Relaxed structures: R-3c Ga2O3(0001) on Pnnm RuP2(010)

2 cells of Ga2O3(0001) on 3 of RuP2(010), with [1-210] along [100]; the film is strained by +2.4% and +0.4% in the plane and −0.9% along its normal. The learned potential PET-MAD placed the film on the substrate, for up to three pairs of terminations. DFT then relaxed up to 6 Å on each side of the interface, with the rest of the substrate held and the rest of the film rigid, and the same atoms of each slab alone.

The strained slab of R-3c Ga2O3(0001) alone (32 Ga and 48 O atoms), relaxed in r2SCAN+rVV10:
80
Lattice="0 5.1046 0 -8.6668 0 0 0 0 28.8" pbc="T T F"
Ga -3.364 1.02 6.579
O -7.761 1.792 6.635
O -1.809 1.886 6.642
O -4.857 1.989 6.637
Ga -7.697 3.572 6.579
O -3.427 4.344 6.635
O -6.142 4.438 6.642
O -0.524 4.541 6.637
Ga -6.251 1.033 7.491
Ga -1.917 3.585 7.491
Ga -0.481 1.038 7.854
Ga -4.815 3.591 7.854
O -1.925 0.078 8.836
O -4.916 0.262 8.842
O -6.258 2.631 8.837
O -0.583 2.814 8.842
O -7.598 0.262 8.852
O -3.265 2.814 8.851
Ga -3.362 1.049 9.702
Ga -7.695 3.601 9.702
Ga -6.27 1.039 10.256
Ga -1.937 3.592 10.256
O -4.697 1.814 11.079
O -2.062 1.826 11.076
O -7.7 2.046 11.077
O -6.395 4.378 11.076
O -0.364 4.366 11.079
O -3.367 4.599 11.077
Ga -0.482 1.042 11.878
Ga -4.816 3.594 11.878
Ga -3.386 1.051 12.481
Ga -7.72 3.604 12.481
O -4.824 0.043 13.287
O -7.843 0.275 13.287
O -1.803 0.278 13.292
O -0.49 2.596 13.287
O -6.137 2.83 13.292
O -3.51 2.827 13.287
Ga -6.26 1.051 14.096
Ga -1.927 3.603 14.096
Ga -0.497 1.039 14.701
Ga -4.83 3.592 14.701
O -7.583 1.821 15.508
O -4.952 1.814 15.503
O -1.935 2.045 15.507
O -3.249 4.373 15.508
O -0.618 4.366 15.503
O -6.268 4.597 15.507
Ga -3.371 1.042 16.313
Ga -7.705 3.594 16.313
Ga -6.275 1.051 16.916
Ga -1.942 3.604 16.916
O -7.712 0.043 17.722
O -4.692 0.278 17.728
O -2.066 0.275 17.722
O -3.379 2.596 17.722
O -6.399 2.827 17.722
O -0.359 2.83 17.728
Ga -0.485 1.052 18.54
Ga -4.819 3.604 18.54
Ga -3.39 1.042 19.11
Ga -7.724 3.594 19.11
O -7.822 1.827 19.949
O -3.489 4.379 19.949
O -1.832 1.831 19.956
O -4.83 2.015 19.962
O -6.165 4.383 19.956
O -0.496 4.567 19.962
Ga -6.271 1.054 20.944
Ga -1.937 3.607 20.944
Ga -0.501 1.059 21.308
Ga -4.835 3.612 21.308
O -1.895 0.105 22.167
O -4.944 0.209 22.165
O -7.658 0.3 22.169
O -6.228 2.657 22.167
O -0.611 2.761 22.165
O -3.325 2.852 22.169
Ga -3.389 1.072 22.27
Ga -7.722 3.624 22.27
